Relaxed crystal structures

RbCr3O8 (C2/m), relaxed in r2SCAN+U:
{"group": "C2/m", "cell": {"a": 8.615, "b": 5.45, "c": 8.016, "beta": 95.84}, "sites": [["Rb", "2a", 0, 0, 0], ["Cr", "2c", 0, 0, 0.5], ["Cr", "4i", 0.3755, 0, 0.6953], ["O", "4i", 0.2248, 0, 0.5534], ["O", "4i", 0.3232, 0, 0.881], ["O", "8j", 0.0175, 0.2495, 0.3273]]}

RbLiCrO4 (P31c), relaxed in r2SCAN+U:
{"group": "P31c", "cell": {"a": 5.364, "c": 9.188}, "sites": [["Rb", "2a", 0, 0, 0], ["Cr", "2b", "1/3", "2/3", 0.2964], ["Li", "2b", "1/3", "2/3", 0.6845], ["O", "2b", "1/3", "2/3", 0.4752], ["O", "6c", 0.347, 0.3841, 0.2395]]}

Rb2CrO4 (P-3m1), relaxed in r2SCAN+U:
{"group": "P-3m1", "cell": {"a": 6.174, "c": 8.245}, "sites": [["Rb", "1a", 0, 0, 0], ["Rb", "1b", 0, 0, 0.5], ["Rb", "2d", "1/3", "2/3", 0.8175], ["Cr", "2d", "1/3", "2/3", 0.2928], ["O", "2d", "1/3", "2/3", 0.4895], ["O", "6i", 0.1886, 0.8114, 0.224]]}

Rb3CrO4 (P21), relaxed in r2SCAN+U:
{"group": "P2_1", "cell": {"a": 6.244, "b": 6.065, "c": 8.468, "beta": 93.92}, "sites": [["Rb", "2a", 0.1984, 0, 0.2219], ["Rb", "2a", 0.2831, 0.5138, 0.4967], ["Rb", "2a", 0.2924, 0.4832, 0.9935], ["Cr", "2a", 0.2795, 0.0139, 0.7332], ["O", "2a", 0.0924, 0.0606, 0.867], ["O", "2a", 0.176, 0.0002, 0.5431], ["O", "2a", 0.4232, 0.7765, 0.7684], ["O", "2a", 0.4601, 0.2254, 0.7546]]}

Cs2RbCrO4 (P21), relaxed in r2SCAN+U:
{"group": "P2_1", "cell": {"a": 6.417, "b": 6.311, "c": 8.667, "beta": 93.29}, "sites": [["Cs", "2a", 0.1959, 0, 0.2145], ["Cs", "2a", 0.2818, 0.5236, 0.5002], ["Rb", "2a", 0.2995, 0.4766, 1.0019], ["Cr", "2a", 0.2666, 0.0237, 0.7407], ["O", "2a", 0.0662, 0.0911, 0.8519], ["O", "2a", 0.1939, 0.0069, 0.5493], ["O", "2a", 0.3816, 0.7873, 0.7911], ["O", "2a", 0.4522, 0.2173, 0.769]]}

Rb2KCrO4 (P21), relaxed in r2SCAN+U:
{"group": "P2_1", "cell": {"a": 6.12, "b": 6.071, "c": 8.242, "beta": 93.93}, "sites": [["Rb", "2a", 0.1944, 0, 0.2054], ["Rb", "2a", 0.2834, 0.5254, 0.4991], ["K", "2a", 0.3015, 0.4704, 1.0016], ["Cr", "2a", 0.264, 0.0221, 0.7378], ["O", "2a", 0.0554, 0.0941, 0.8544], ["O", "2a", 0.1889, 0.0048, 0.5364], ["O", "2a", 0.3832, 0.776, 0.7928], ["O", "2a", 0.46, 0.2205, 0.7693]]}

Cs2RbCrO4 (P21), relaxed in r2SCAN:
{"group": "P2_1", "cell": {"a": 6.419, "b": 6.315, "c": 8.657, "beta": 93.3}, "sites": [["Cs", "2a", 0.1962, 0, 0.2139], ["Cs", "2a", 0.2815, 0.5242, 0.5002], ["Rb", "2a", 0.2996, 0.4769, 0.0021], ["Cr", "2a", 0.2664, 0.0242, 0.7406], ["O", "2a", 0.0658, 0.0917, 0.8514], ["O", "2a", 0.194, 0.0072, 0.549], ["O", "2a", 0.3808, 0.7882, 0.7915], ["O", "2a", 0.4517, 0.2176, 0.7688]]}

Cs2RbCrO4 (P21), relaxed in r2SCAN+U:
{"group": "P2_1", "cell": {"a": 6.708, "b": 6.348, "c": 8.448, "beta": 95.98}, "sites": [["Rb", "2a", 0.2483, 0, 0.2209], ["Cs", "2a", 0.2619, 0.5037, 0.4852], ["Cs", "2a", 0.2651, 0.4962, 0.9829], ["Cr", "2a", 0.2932, 0.0026, 0.7312], ["O", "2a", 0.1244, 0.0161, 0.8682], ["O", "2a", 0.1889, -0.0057, 0.5398], ["O", "2a", 0.4428, 0.784, 0.7599], ["O", "2a", 0.447, 0.2179, 0.7598]]}

Rb2KCrO4 (C2/m), relaxed in r2SCAN+U:
{"group": "C2/m", "cell": {"a": 7.971, "b": 9.403, "c": 8.111, "beta": 96.32}, "sites": [["Rb", "4g", 0, 0.2247, 0], ["Rb", "4i", 0.3213, 0, 0.3174], ["K", "4h", 0, 0.1958, 0.5], ["Cr", "4i", 0.2458, 0, 0.7726], ["O", "4i", 0.0305, 0, 0.7333], ["O", "4i", 0.2878, 0, 0.981], ["O", "8j", 0.175, 0.3539, 0.3178]]}

Rb2KCrO4 (P-1), relaxed in r2SCAN+U:
{"group": "P-1", "cell": {"a": 6.218, "b": 6.14, "c": 8.079, "alpha": 95.28, "beta": 92.78, "gamma": 98.3}, "sites": [["Rb", "2i", 0.2194, 0.2707, -0.006], ["K", "2i", 0.1847, 0.2867, 0.4898], ["Rb", "2i", 0.3395, 0.7871, 0.3154], ["Cr", "2i", 0.2557, 0.733, 0.7713], ["O", "2i", 0.0346, 0.5302, 0.7331], ["O", "2i", 0.2775, 0.7978, 0.9793], ["O", "2i", 0.2128, 0.952, 0.6631], ["O", "2i", 0.4793, 0.6339, 0.6979]]}
